Relaxed structures from a DFT study of Ir on W's site at the 1/2⟨111⟩ screw dislocation in W (Im-3m)

They can include metastable forms and reference structures, such as a clean host or a free molecule. Learned potentials proposed many of the starting structures, and made any amorphous part.

The defect in the dipole's cell (IrW692), relaxed in PBEsol with the first 510 atoms held:
693
Lattice="27.0911 -24.573 1.3645 27.0911 24.573 -1.3645 0 0 8.1959" pbc="T T T"
W 27.739 21.22 -1.048
W 14.846 12.286 -0.56
W 38.057 12.286 -0.622
W 18.725 10.058 -0.394
W 18.725 14.513 -0.394
W 34.188 14.516 -0.444
W 18.73 5.598 -0.292
W 22.596 7.825 -0.271
W 30.321 7.82 -0.297
W 26.46 10.053 -0.285
W 22.595 12.285 -0.315
W 30.324 12.285 -0.341
W 26.46 14.517 -0.285
W 22.596 16.746 -0.27
W 30.321 16.75 -0.297
W 26.457 5.587 -0.202
W 26.457 18.983 -0.201
W 30.312 21.222 -0.164
W 18.73 1.13 -0.056
W 9.648 3.382 -0.082
W 22.593 3.359 -0.137
W 26.447 1.117 -0.048
W 26.448 23.455 -0.047
W 9.663 7.834 0.073
W 18.719 -3.354 0.215
W 14.889 -1.138 0.218
W 13.558 5.616 0.33
W 13.552 10.061 0.293
W 4.501 -1.111 0.377
W 50.966 -1.122 0.412
W 36.767 14.515 0.355
W 14.84 -5.6 0.491
W 8.349 1.134 0.536
W 17.436 7.83 0.506
W 17.432 12.285 0.46
W 32.9 12.285 0.502
W 32.897 16.749 0.546
W 38.052 -10.062 0.614
W 4.494 3.365 0.618
W 21.306 10.056 0.584
W 29.036 10.053 0.603
W 25.172 12.285 0.616
W 21.306 14.514 0.584
W 29.035 14.518 0.603
W 13.577 1.143 0.677
W 17.444 3.369 0.681
W 21.307 5.595 0.679
W 29.031 5.586 0.688
W 25.172 7.822 0.658
W 25.172 16.748 0.659
W 21.307 18.976 0.68
W 29.031 18.985 0.689
W 10.966 -7.831 0.756
W 10.956 -3.378 0.835
W 25.167 3.355 0.781
W 25.166 21.217 0.783
W 21.302 1.125 0.865
W 8.365 5.604 0.854
W 7.092 -5.594 1.009
W 29.011 -3.359 1.044
W 17.446 -1.116 1.026
W 25.157 -1.118 0.955
W 25.147 -18.984 1.107
W 25.147 -5.588 1.108
W 21.292 -3.351 1.072
W 12.257 3.415 1.137
W 12.257 7.837 1.137
W 32.874 -18.973 1.198
W 21.283 -16.751 1.203
W 29.008 -16.746 1.177
W 25.144 -14.517 1.191
W 21.28 -12.286 1.248
W 29.009 -12.286 1.222
W 25.144 -10.054 1.192
W 21.283 -7.821 1.204
W 29.009 -7.825 1.177
W 49.684 -3.36 1.23
W 7.067 -1.116 1.246
W 32.879 -14.514 1.3
W 32.879 -10.059 1.301
W 17.422 -5.593 1.263
W 16.141 10.059 1.327
W 35.477 12.286 1.317
W 16.141 14.512 1.328
W 17.416 -10.056 1.35
W 13.556 -3.378 1.437
W 3.211 1.126 1.408
W 16.149 5.603 1.419
W 35.476 16.746 1.351
W 13.547 -12.287 1.528
W 36.758 -12.287 1.467
W 13.547 -7.831 1.515
W 20.017 7.828 1.501
W 23.884 10.054 1.53
W 31.611 10.053 1.461
W 20.015 12.285 1.454
W 27.748 12.285 1.518
W 23.884 14.516 1.531
W 31.611 14.518 1.461
W 20.017 16.743 1.502
W 10.935 1.141 1.594
W 7.069 3.37 1.591
W 23.882 5.591 1.617
W 27.747 7.82 1.56
W 27.747 16.75 1.561
W 23.882 18.98 1.618
W 31.605 18.983 1.552
W 40.643 -10.062 1.658
W 16.163 1.133 1.737
W 20.019 3.365 1.655
W 27.739 3.351 1.683
W 27.739 21.22 1.684
W 9.673 -5.6 1.781
W 23.876 1.121 1.778
W 27.728 -23.452 1.859
W 20.012 -1.111 1.896
W 27.729 -1.121 1.861
W 10.956 5.617 1.943
W 23.865 -21.221 1.955
W 27.721 -18.98 2.021
W 27.722 -5.591 2.021
W 23.865 -3.352 1.955
W 23.857 -16.751 2.078
W 31.587 -16.744 2.137
W 27.72 -14.516 2.108
W 23.856 -12.286 2.12
W 27.72 -10.055 2.108
W 23.857 -7.821 2.079
W 31.587 -7.828 2.138
W 19.999 -5.588 2.088
W 5.793 -3.355 2.058
W 16.145 -3.365 2.138
W 9.624 -1.138 2.056
W 38.057 12.286 2.11
W 19.993 -14.518 2.177
W 31.589 -12.286 2.185
W 19.993 -10.054 2.177
W 1.929 -1.114 2.218
W 14.85 7.834 2.201
W 14.846 12.286 2.172
W 35.463 -14.513 2.311
W 16.127 -12.286 2.321
W 35.463 -10.06 2.311
W 16.128 -7.826 2.288
W 5.783 1.13 2.329
W 52.247 1.117 2.321
W 18.725 10.058 2.338
W 18.725 14.513 2.338
W 34.188 14.516 2.288
W 14.865 3.382 2.354
W 18.73 5.598 2.44
W 30.321 7.82 2.435
W 26.46 10.053 2.447
W 22.595 12.285 2.417
W 30.324 12.285 2.391
W 26.46 14.517 2.447
W 30.321 16.75 2.435
W 39.348 -12.287 2.501
W 12.256 -10.059 2.502
W 12.257 -5.603 2.502
W 12.258 -1.144 2.499
W 26.457 5.587 2.53
W 22.596 7.825 2.461
W 22.596 16.746 2.462
W 26.457 18.983 2.531
W 9.648 3.382 2.65
W 22.593 3.359 2.595
W 30.312 21.222 2.568
W 18.73 1.13 2.676
W 26.447 1.117 2.684
W 26.448 23.455 2.685
W 22.584 -1.114 2.787
W 9.663 7.834 2.805
W 26.437 -21.217 2.856
W 8.368 -3.366 2.867
W 18.719 -3.354 2.947
W 26.438 -3.355 2.857
W 22.573 -18.986 2.95
W 30.297 -18.976 2.959
W 26.432 -16.749 2.979
W 22.568 -14.518 3.035
W 26.432 -12.285 3.023
W 22.568 -10.053 3.035
W 26.432 -7.823 2.98
W 22.573 -5.587 2.95
W 30.297 -5.596 2.959
W 14.889 -1.138 2.95
W 13.552 10.061 3.025
W 34.168 -16.743 3.132
W 30.298 -14.515 3.054
W 18.704 -12.286 3.137
W 30.298 -10.057 3.055
W 18.707 -7.823 3.093
W 4.501 -1.111 3.109
W 50.966 -1.122 3.144
W 13.558 5.616 3.062
W 36.767 14.515 3.087
W 34.172 -12.286 3.178
W 14.84 -5.6 3.223
W 17.436 7.83 3.238
W 17.432 12.285 3.192
W 32.9 12.285 3.234
W 38.052 -14.512 3.345
W 14.837 -10.058 3.283
W 38.052 -10.062 3.346
W 8.349 1.134 3.268
W 21.306 10.056 3.316
W 29.036 10.053 3.335
W 25.172 12.285 3.348
W 21.306 14.514 3.316
W 29.035 14.518 3.335
W 32.897 16.749 3.278
W 13.577 1.143 3.409
W 4.494 3.365 3.35
W 17.444 3.369 3.413
W 21.307 5.595 3.411
W 29.031 5.586 3.42
W 25.172 7.822 3.39
W 25.172 16.748 3.391
W 21.307 18.976 3.412
W 29.031 18.985 3.421
W 10.966 -7.831 3.488
W 25.167 3.355 3.513
W 25.166 21.217 3.515
W 10.956 -3.378 3.567
W 21.302 1.125 3.597
W 8.365 5.604 3.586
W 7.092 -5.594 3.741
W 25.157 -1.118 3.687
W 29.011 -21.213 3.774
W 25.147 -18.984 3.839
W 25.147 -5.588 3.84
W 21.292 -3.351 3.804
W 29.011 -3.359 3.776
W 17.446 -1.116 3.758
W 32.874 -18.973 3.93
W 21.283 -16.751 3.935
W 29.008 -16.746 3.909
W 25.144 -14.517 3.923
W 25.144 -10.054 3.924
W 21.283 -7.821 3.936
W 29.009 -7.825 3.909
W 12.257 3.415 3.869
W 12.257 7.837 3.869
W 32.879 -14.514 4.032
W 21.28 -12.286 3.98
W 29.009 -12.286 3.954
W 32.879 -10.059 4.033
W 17.422 -5.593 3.995
W 49.684 -3.36 3.962
W 7.067 -1.116 3.978
W 35.477 12.286 4.049
W 17.416 -10.056 4.082
W 3.211 1.126 4.14
W 16.141 10.059 4.059
W 16.141 14.512 4.06
W 35.476 16.746 4.083
W 36.758 -12.287 4.199
W 13.547 -7.831 4.247
W 13.556 -3.378 4.169
W 16.149 5.603 4.151
W 20.017 7.828 4.233
W 31.611 10.053 4.193
W 20.015 12.285 4.186
W 31.611 14.518 4.193
W 20.017 16.743 4.234
W 13.547 -12.287 4.26
W 10.935 1.141 4.326
W 7.069 3.37 4.323
W 23.882 5.591 4.349
W 27.747 7.82 4.292
W 23.884 10.054 4.262
W 27.748 12.285 4.25
W 23.884 14.516 4.263
W 27.747 16.75 4.293
W 31.605 18.983 4.283
W 40.643 -10.062 4.39
W 20.019 3.365 4.387
W 27.739 3.351 4.415
W 23.882 18.98 4.35
W 27.739 21.22 4.416
W 9.673 -5.6 4.513
W 16.163 1.133 4.469
W 23.876 1.121 4.51
W 27.728 -23.452 4.591
W 20.012 -1.111 4.628
W 27.729 -1.121 4.593
W 23.865 -21.221 4.687
W 23.865 -3.352 4.687
W 10.956 5.617 4.675
W 27.721 -18.98 4.753
W 23.857 -16.751 4.81
W 27.72 -14.516 4.84
W 27.72 -10.055 4.84
W 23.857 -7.821 4.811
W 19.999 -5.588 4.82
W 27.722 -5.591 4.753
W 5.793 -3.355 4.79
W 9.624 -1.138 4.788
W 38.057 12.286 4.842
W 31.587 -16.744 4.869
W 19.993 -14.518 4.909
W 23.856 -12.286 4.852
W 31.589 -12.286 4.917
W 19.993 -10.054 4.909
W 31.587 -7.828 4.87
W 16.145 -3.365 4.87
W 14.85 7.834 4.933
W 14.846 12.286 4.904
W 35.463 -14.513 5.043
W 35.463 -10.06 5.043
W 16.128 -7.827 5.02
W 1.929 -1.114 4.95
W 34.188 14.516 5.02
W 16.127 -12.286 5.053
W 5.783 1.13 5.061
W 52.247 1.117 5.053
W 14.865 3.382 5.086
W 18.725 10.058 5.07
W 22.595 12.285 5.149
W 30.324 12.285 5.123
W 18.725 14.513 5.07
W 39.348 -12.287 5.233
W 12.256 -10.059 5.234
W 12.257 -5.603 5.234
W 12.258 -1.144 5.231
W 18.73 5.598 5.172
W 22.596 7.825 5.193
W 30.321 7.82 5.167
W 26.46 10.053 5.179
W 26.46 14.517 5.179
W 22.596 16.746 5.194
W 30.321 16.75 5.167
W 22.593 3.359 5.327
W 26.457 5.587 5.262
W 26.457 18.983 5.263
W 30.312 21.222 5.3
W 18.73 1.13 5.408
W 26.447 1.117 5.416
W 9.648 3.382 5.382
W 26.448 23.455 5.417
W 22.584 -1.114 5.519
W 9.663 7.834 5.537
W 26.437 -21.217 5.588
W 8.368 -3.366 5.599
W 26.438 -3.355 5.589
W 22.573 -18.986 5.682
W 30.297 -18.976 5.691
W 26.432 -16.749 5.711
W 26.432 -7.823 5.712
W 22.573 -5.587 5.682
W 30.297 -5.596 5.691
W 18.719 -3.354 5.679
W 14.889 -1.138 5.682
W 22.568 -14.518 5.767
W 30.298 -14.515 5.786
W 26.432 -12.285 5.755
W 22.568 -10.053 5.767
W 30.298 -10.057 5.786
W 18.707 -7.823 5.825
W 4.501 -1.111 5.841
W 13.558 5.616 5.794
W 13.552 10.061 5.757
W 36.767 14.515 5.819
W 34.168 -16.743 5.864
W 18.704 -12.286 5.869
W 34.172 -12.286 5.91
W 50.966 -1.122 5.876
W 17.432 12.285 5.924
W 14.837 -10.058 6.015
W 14.84 -5.6 5.955
W 8.349 1.134 6
W 17.436 7.83 5.97
W 21.306 10.056 6.048
W 32.9 12.285 5.966
W 21.306 14.514 6.048
W 32.897 16.749 6.01
W 38.052 -14.512 6.077
W 38.052 -10.062 6.078
W 13.577 1.143 6.141
W 4.494 3.365 6.082
W 17.444 3.369 6.145
W 21.307 5.595 6.143
W 25.172 7.822 6.122
W 29.036 10.053 6.067
W 25.172 12.285 6.08
W 29.035 14.518 6.067
W 25.172 16.748 6.123
W 21.307 18.976 6.144
W 10.966 -7.831 6.22
W 25.167 3.355 6.245
W 29.031 5.586 6.152
W 29.031 18.985 6.153
W 25.166 21.217 6.247
W 10.956 -3.378 6.299
W 21.302 1.125 6.329
W 8.365 5.604 6.318
W 25.157 -1.118 6.419
W 29.011 -21.213 6.506
W 7.092 -5.594 6.473
W 21.292 -3.351 6.536
W 29.011 -3.359 6.508
W 17.446 -1.116 6.49
W 25.147 -18.984 6.571
W 29.008 -16.746 6.641
W 29.009 -7.825 6.641
W 25.147 -5.588 6.572
W 12.257 3.415 6.601
W 12.257 7.837 6.601
W 32.874 -18.973 6.662
W 21.283 -16.751 6.667
W 25.144 -14.517 6.655
W 21.28 -12.286 6.712
W 29.009 -12.286 6.686
W 25.144 -10.054 6.655
W 21.283 -7.821 6.668
W 17.422 -5.593 6.727
W 49.684 -3.36 6.693
W 7.067 -1.116 6.71
W 32.879 -14.514 6.764
W 17.416 -10.056 6.814
W 32.879 -10.059 6.765
W 16.141 10.059 6.791
W 35.477 12.286 6.781
W 16.141 14.512 6.792
W 35.476 16.746 6.815
W 36.758 -12.287 6.931
W 13.556 -3.378 6.901
W 3.211 1.126 6.872
W 16.149 5.603 6.883
W 31.611 10.053 6.925
W 20.015 12.285 6.918
W 31.611 14.518 6.926
W 13.547 -12.287 6.992
W 13.547 -7.831 6.979
W 20.017 7.828 6.965
W 27.747 7.82 7.024
W 23.884 10.054 6.994
W 27.748 12.285 6.982
W 23.884 14.516 6.995
W 20.017 16.743 6.966
W 27.747 16.75 7.025
W 31.605 18.983 7.016
W 40.643 -10.062 7.122
W 10.935 1.141 7.058
W 7.069 3.37 7.055
W 20.019 3.365 7.119
W 27.739 3.351 7.147
W 23.882 5.591 7.081
W 23.882 18.98 7.082
W 9.673 -5.6 7.245
W 16.163 1.133 7.201
W 23.876 1.121 7.242
W 27.728 -23.452 7.323
W 27.729 -1.121 7.325
W 23.865 -21.221 7.419
W 23.865 -3.352 7.419
W 20.012 -1.111 7.36
W 10.956 5.617 7.407
W 27.721 -18.98 7.485
W 23.857 -16.751 7.542
W 23.857 -7.821 7.543
W 27.722 -5.591 7.485
W 5.793 -3.355 7.522
W 9.624 -1.138 7.52
W 31.587 -16.744 7.601
W 19.993 -14.518 7.641
W 27.72 -14.516 7.572
W 23.856 -12.286 7.584
W 31.589 -12.286 7.649
W 19.993 -10.054 7.641
W 27.72 -10.055 7.572
W 31.587 -7.828 7.602
W 19.999 -5.588 7.552
W 16.145 -3.365 7.602
W 1.929 -1.114 7.682
W 14.85 7.834 7.665
W 35.463 -14.513 7.775
W 16.127 -12.286 7.785
W 35.463 -10.06 7.775
W 16.128 -7.827 7.752
W 5.783 1.13 7.793
W 52.247 1.117 7.785
W 14.865 3.382 7.819
W 39.348 -12.287 7.966
W 12.256 -10.059 7.966
W 12.257 -5.603 7.966
W 12.258 -1.144 7.963
W 26.437 -21.217 8.32
W 8.368 -3.366 8.331
W 26.438 -3.355 8.321
W 22.584 -1.114 8.251
W 22.573 -18.986 8.414
W 30.297 -18.976 8.423
W 26.432 -16.749 8.443
W 26.432 -7.823 8.444
W 22.573 -5.587 8.414
W 30.297 -5.596 8.423
W 22.568 -14.518 8.499
W 30.298 -14.515 8.518
W 26.432 -12.285 8.487
W 22.568 -10.053 8.499
W 30.298 -10.057 8.519
W 34.168 -16.743 8.596
W 18.704 -12.286 8.601
W 34.172 -12.286 8.642
W 18.707 -7.823 8.557
W 14.837 -10.058 8.748
W 38.052 -14.512 8.809
W 29.011 -21.213 9.238
W 34.189 10.055 -0.441
W 30.31 3.351 -0.159
W 44.515 5.59 -0.115
W 40.68 3.338 0.021
W 40.636 7.818 0.149
W 34.164 -3.367 0.237
W 38.051 -1.078 0.245
W 47.11 -3.367 0.285
W 43.258 -1.127 0.35
W 36.768 5.579 0.441
W 36.769 10.053 0.359
W 47.109 1.109 0.52
W 38.049 -5.604 0.581
W 32.898 7.821 0.552
W 32.879 3.352 0.708
W 43.25 3.356 0.737
W 47.091 5.589 0.716
W 41.939 -7.831 0.834
W 36.698 1.133 0.766
W 29.019 1.113 0.856
W 43.218 7.823 0.917
W 41.947 -3.361 0.984
W 32.873 -1.132 0.976
W 45.819 -5.601 1.07
W 39.347 5.572 1.143
W 39.348 10.053 1.138
W 32.877 -5.598 1.203
Ir 39.336 1.213 1.175
W 17.414 -14.52 1.349
W 36.75 -3.358 1.291
W 45.823 -1.133 1.297
W 36.757 -7.83 1.44
W 49.676 1.113 1.418
W 35.477 7.824 1.36
W 41.991 1.129 1.493
W 35.443 3.358 1.537
W 45.815 3.352 1.565
W 31.604 5.588 1.559
W 40.647 -5.605 1.694
W 31.586 1.11 1.753
W 41.924 5.576 1.838
W 44.525 -7.83 1.869
W 35.439 -1.126 1.922
W 41.926 10.053 1.917
W 31.586 -3.366 1.988
W 44.532 -3.367 2.037
W 40.647 -1.076 2.033
W 38.059 7.819 2.13
W 35.46 -5.598 2.225
W 48.396 -1.129 2.226
W 38.008 3.346 2.265
W 34.19 10.053 2.291
W 44.542 1.112 2.367
W 48.385 3.351 2.433
W 34.18 5.59 2.391
W 39.348 -7.833 2.502
W 39.355 -3.39 2.504
W 34.14 1.114 2.64
W 30.31 3.351 2.573
W 44.511 5.589 2.615
W 43.235 -5.598 2.779
W 30.301 -1.127 2.78
W 40.636 3.339 2.769
W 40.635 7.818 2.879
W 34.163 -3.368 2.966
W 47.109 -3.367 3.016
W 38.024 -1.131 2.989
W 18.706 -16.752 3.088
W 34.17 -7.829 3.136
W 43.245 -1.129 3.072
W 36.769 10.054 3.091
W 36.754 5.602 3.173
W 38.049 -5.605 3.31
W 47.107 1.109 3.25
W 32.898 7.823 3.285
W 32.878 3.352 3.443
W 47.09 5.589 3.448
W 36.665 1.123 3.498
W 43.238 3.357 3.47
W 41.939 -7.832 3.565
W 29.019 1.113 3.589
W 43.216 7.819 3.647
W 41.952 -3.371 3.709
W 32.871 -1.132 3.708
W 45.819 -5.6 3.802
W 32.876 -5.598 3.935
W 39.302 1.136 3.914
W 39.342 5.58 3.87
W 39.347 10.054 3.869
W 36.74 -3.375 4.024
W 45.826 -1.134 4.027
W 17.414 -14.518 4.081
W 49.676 1.113 4.149
W 35.479 7.821 4.093
W 36.756 -7.831 4.172
W 41.975 1.129 4.246
W 35.446 3.363 4.27
W 45.812 3.352 4.296
W 31.604 5.589 4.291
W 40.648 -5.611 4.428
W 31.587 1.11 4.487
W 44.525 -7.829 4.601
W 41.927 5.583 4.568
W 41.926 10.052 4.65
W 31.585 -3.367 4.721
W 35.433 -1.139 4.663
W 44.532 -3.369 4.768
W 40.676 -1.131 4.763
W 38.059 7.822 4.866
W 35.459 -5.6 4.958
W 48.394 -1.128 4.957
W 38.038 3.366 4.975
W 34.19 10.054 5.024
W 44.546 1.109 5.09
W 34.18 5.592 5.126
W 39.347 -7.834 5.234
W 39.348 -3.403 5.234
W 48.384 3.351 5.164
W 30.311 3.35 5.306
W 44.515 5.593 5.346
W 34.152 1.109 5.377
W 43.236 -5.602 5.512
W 30.302 -1.127 5.512
W 40.657 3.365 5.508
W 40.636 7.822 5.609
W 34.164 -3.368 5.702
W 47.111 -3.368 5.749
W 38.023 -1.137 5.708
W 18.705 -16.75 5.82
W 43.267 -1.142 5.803
W 36.77 10.052 5.823
W 34.17 -7.828 5.868
W 36.768 5.583 5.907
W 38.047 -5.61 6.042
W 47.108 1.11 5.982
W 32.899 7.822 6.016
W 36.725 1.13 6.215
W 32.883 3.352 6.174
W 43.249 3.363 6.2
W 47.091 5.59 6.18
W 41.939 -7.832 6.298
W 29.019 1.113 6.321
W 41.956 -3.375 6.446
W 32.871 -1.133 6.441
W 43.216 7.821 6.38
W 45.819 -5.6 6.534
W 39.377 1.13 6.628
W 39.353 5.58 6.611
W 39.348 10.054 6.604
W 32.876 -5.598 6.667
W 17.414 -14.518 6.812
W 36.745 -3.371 6.761
W 45.825 -1.133 6.761
W 35.479 7.82 6.826
W 36.756 -7.831 6.905
W 49.676 1.113 6.881
W 42.033 1.118 6.96
W 35.456 3.358 7
W 45.817 3.352 7.028
W 31.605 5.588 7.023
W 40.647 -5.605 7.16
W 31.589 1.109 7.219
W 44.525 -7.83 7.333
W 41.939 5.6 7.303
W 35.451 -1.129 7.394
W 41.927 10.054 7.381
W 31.586 -3.366 7.453
W 44.534 -3.369 7.504
W 40.679 -1.135 7.482
W 38.06 7.818 7.596
W 35.461 -5.597 7.691
W 48.395 -1.129 7.69
W 38.053 3.343 7.716
W 44.556 1.113 7.828
W 48.385 3.351 7.897
W 34.183 5.589 7.857
W 39.347 -7.833 7.967
W 39.34 -3.391 7.965
W 34.152 1.113 8.1
W 43.236 -5.6 8.245
W 30.3 -1.127 8.243
W 18.706 -16.75 8.552
W 34.17 -7.829 8.6
